Relaxed structures from a DFT study of these cases:
- Ta in place of one Ir atom in the top plane of the Ir(100) surface
- Ta in place of one Ir atom 1.8 Å below the Ir(100) surface
- Ta in place of one Ir atom 3.8 Å below the Ir(100) surface

They can include metastable forms, forms that only their symmetry keeps from distorting, and reference structures, such as a clean host or a free molecule. Many lattices were held, and may come from another functional. Learned potentials proposed many of the starting structures, and made any amorphous part.

A slab (47 Ir and 1 Ta atoms), relaxed in rev-vdW-DF2 with the first 16 atoms held:
48
Lattice="7.7231 0 0 0 7.7231 0 0 0 23.2" pbc="T T F"
Ir 1.931 0 5.5
Ir 5.792 0 5.5
Ir 0 1.931 5.5
Ir 3.862 1.931 5.5
Ir 1.931 3.862 5.5
Ir 5.792 3.862 5.5
Ir 0 5.792 5.5
Ir 3.862 5.792 5.5
Ir 0 0 7.431
Ir 3.862 0 7.431
Ir 1.931 1.931 7.431
Ir 5.792 1.931 7.431
Ir 0 3.862 7.431
Ir 3.862 3.862 7.431
Ir 1.931 5.792 7.431
Ir 5.792 5.792 7.431
Ir 3.864 1.931 9.36
Ir 7.72 1.931 9.36
Ir 1.931 3.864 9.36
Ir 5.792 3.866 9.351
Ir 3.866 5.792 9.351
Ir 7.719 5.793 9.351
Ir 1.931 7.721 9.36
Ir 5.792 7.719 9.351
Ir 5.792 1.931 11.249
Ir 1.931 5.792 11.249
Ir 0.004 0.004 11.289
Ir 3.858 0.004 11.289
Ir 1.931 1.931 11.286
Ir 0.004 3.858 11.289
Ir 3.858 3.858 11.289
Ir 5.792 5.792 11.295
Ir 5.792 0.007 13.211
Ir 5.792 3.855 13.211
Ir 0.007 5.793 13.211
Ir 3.854 5.793 13.211
Ir 1.931 0.021 13.271
Ir 0.02 1.931 13.271
Ir 3.842 1.931 13.271
Ir 1.931 3.842 13.271
Ir 5.792 1.931 15.059
Ir 3.88 3.88 15.065
Ir 7.706 3.88 15.065
Ir 1.931 5.792 15.059
Ir 5.793 5.793 15.07
Ir 3.879 7.706 15.065
Ir 7.706 7.706 15.065
Ta 1.931 1.931 15.174

A slab (47 Ir and 1 Ta atoms), relaxed in rev-vdW-DF2 with the first 16 atoms held:
48
Lattice="7.7231 0 0 0 7.7231 0 0 0 23.2" pbc="T T F"
Ir 1.931 0 5.5
Ir 5.792 0 5.5
Ir 0 1.931 5.5
Ir 3.862 1.931 5.5
Ir 1.931 3.862 5.5
Ir 5.792 3.862 5.5
Ir 0 5.792 5.5
Ir 3.862 5.792 5.5
Ir 0 0 7.431
Ir 3.862 0 7.431
Ir 1.931 1.931 7.431
Ir 5.792 1.931 7.431
Ir 0 3.862 7.431
Ir 3.862 3.862 7.431
Ir 1.931 5.792 7.431
Ir 5.792 5.792 7.431
Ir 1.93 0 9.327
Ir 5.792 3.862 9.327
Ir 5.792 0 9.356
Ir 0 1.931 9.358
Ir 3.861 1.931 9.358
Ir 1.93 3.861 9.365
Ir 0 5.792 9.358
Ir 3.861 5.792 9.358
Ir 0 0 11.288
Ir 3.859 0 11.288
Ir 1.93 1.931 11.295
Ir 5.791 1.931 11.288
Ir 0 3.861 11.295
Ir 3.859 3.861 11.296
Ir 1.93 5.791 11.295
Ir 5.791 5.791 11.288
Ir 5.79 0 13.215
Ir 3.866 1.924 13.233
Ir 7.716 1.924 13.233
Ir 3.866 5.798 13.233
Ir 7.716 5.797 13.233
Ta 1.929 3.861 13.307
Ir 5.791 3.861 13.255
Ir 1.929 7.722 13.255
Ir 3.884 -0.001 15.063
Ir 7.697 0 15.063
Ir 1.929 1.925 15.091
Ir 5.791 1.906 15.063
Ir 3.865 3.861 15.091
Ir 7.716 3.861 15.091
Ir 1.929 5.796 15.091
Ir 5.791 5.816 15.063

A slab (47 Ir and 1 Ta atoms), relaxed in rev-vdW-DF2 with the first 16 atoms held:
48
Lattice="7.7231 0 0 0 7.7231 0 0 0 23.2" pbc="T T F"
Ir 1.931 0 5.5
Ir 5.792 0 5.5
Ir 0 1.931 5.5
Ir 3.862 1.931 5.5
Ir 1.931 3.862 5.5
Ir 5.792 3.862 5.5
Ir 0 5.792 5.5
Ir 3.862 5.792 5.5
Ir 0 0 7.431
Ir 3.862 0 7.431
Ir 1.931 1.931 7.431
Ir 5.792 1.931 7.431
Ir 0 3.862 7.431
Ir 3.862 3.862 7.431
Ir 1.931 5.792 7.431
Ir 5.792 5.792 7.431
Ir 1.933 0 9.364
Ir 5.79 0 9.364
Ir 0 1.933 9.364
Ir 3.862 1.931 9.369
Ir 1.931 3.862 9.369
Ir 5.792 3.862 9.369
Ir 0 5.79 9.364
Ir 3.862 5.792 9.369
Ir 0 0 11.304
Ir 3.861 0 11.308
Ir 1.923 1.923 11.302
Ir 5.8 1.923 11.302
Ir 0 3.862 11.308
Ta 3.862 3.862 11.286
Ir 1.923 5.8 11.302
Ir 5.8 5.8 11.302
Ir 1.938 0 13.263
Ir 5.785 0 13.262
Ir 0 1.938 13.262
Ir 3.862 1.947 13.259
Ir 1.947 3.861 13.259
Ir 5.776 3.862 13.259
Ir 0 5.785 13.263
Ir 3.862 5.776 13.259
Ir 0 0 15.075
Ir 3.862 0 15.118
Ir 1.927 1.927 15.097
Ir 5.796 1.927 15.097
Ir 0 3.861 15.118
Ir 3.862 3.861 15.093
Ir 1.927 5.796 15.097
Ir 5.796 5.796 15.097
